Relaxed structures from a DFT study of gaseous Sb(NMe2)3; name: tris(dimethylamido)antimony

They can include metastable forms and fragments. An ion may have rearranged or come apart. Learned potentials proposed many of the starting structures.

The neutral form of Sb(NMe2)3 (6 C, 18 H, 3 N and 1 Sb atoms, singlet), relaxed in ωB97X-D3(BJ):
28
pbc="F F F"
Sb 1.027 0.384 0.571
C 1.725 -1.277 -1.78
N 0.951 -1.302 -0.55
C 1.109 -2.551 0.176
H 2.808 -1.464 -1.617
H 1.616 -0.302 -2.277
H 1.359 -2.056 -2.474
H 0.545 -2.515 1.12
H 0.713 -3.391 -0.423
H 2.168 -2.787 0.414
C 0.422 2.94 -0.828
N 0.268 1.503 -0.917
C -0.869 1.087 -1.71
H 1.291 3.197 -0.2
H -0.467 3.443 -0.394
H 0.594 3.382 -1.827
H -0.774 1.457 -2.749
H -1.83 1.469 -1.308
H -0.922 -0.01 -1.745
C -0.758 0.476 2.95
N -0.546 -0.19 1.682
C -1.752 -0.745 1.107
H -1.489 1.309 2.882
H -1.137 -0.232 3.711
H 0.189 0.893 3.331
H -1.52 -1.245 0.156
H -2.196 -1.498 1.787
H -2.526 0.026 0.915

The cation of Sb(NMe2)3 (6 C, 18 H, 3 N and 1 Sb atoms, charge +1, doublet), relaxed in ωB97X-D3(BJ):
28
pbc="F F F"
Sb 1.3 0.071 0.591
C 2.1 -1.494 -1.763
N 1.081 -1.36 -0.729
C 0.059 -2.396 -0.728
H 2.584 -2.484 -1.716
H 2.886 -0.73 -1.64
H 1.673 -1.373 -2.775
H -0.484 -2.404 0.225
H -0.668 -2.265 -1.551
H 0.531 -3.385 -0.851
C -0.191 2.828 -0.021
N 0.136 1.564 -0.621
C -0.317 1.33 -1.962
H 0.253 2.909 0.981
H -1.289 2.924 0.06
H 0.165 3.659 -0.656
H 0.251 1.978 -2.657
H -1.383 1.599 -2.062
H -0.156 0.278 -2.232
C -1.655 -0.247 1.238
N -0.283 -0.2 1.717
C -0.153 -0.033 3.161
H -2.2 -1.093 1.69
H -2.201 0.68 1.496
H -1.689 -0.374 0.147
H 0.906 0.053 3.452
H -0.681 0.871 3.517
H -0.572 -0.905 3.691

The anion of Sb(NMe2)3 (6 C, 18 H, 3 N and 1 Sb atoms, charge -1, doublet), relaxed in ωB97X-D3(BJ):
28
pbc="F F F"
Sb 0.705 0.574 0.598
C 1.625 -1.156 -1.699
N 0.746 -1.195 -0.546
C 1.027 -2.402 0.205
H 2.705 -1.216 -1.416
H 1.487 -0.227 -2.265
H 1.422 -2.021 -2.364
H 0.422 -2.443 1.12
H 0.809 -3.298 -0.414
H 2.099 -2.478 0.511
C 0.617 2.999 -1.167
N 0.482 1.575 -1.341
C -0.744 1.261 -2.037
H 1.522 3.23 -0.577
H -0.247 3.474 -0.641
H 0.719 3.517 -2.146
H -0.745 1.679 -3.068
H -1.654 1.662 -1.528
H -0.866 0.168 -2.112
C -0.758 0.148 3.184
N -0.561 -0.588 1.961
C -1.829 -0.993 1.4
H -1.422 1.041 3.072
H -1.214 -0.491 3.972
H 0.209 0.512 3.574
H -1.669 -1.503 0.436
H -2.368 -1.693 2.076
H -2.519 -0.135 1.211
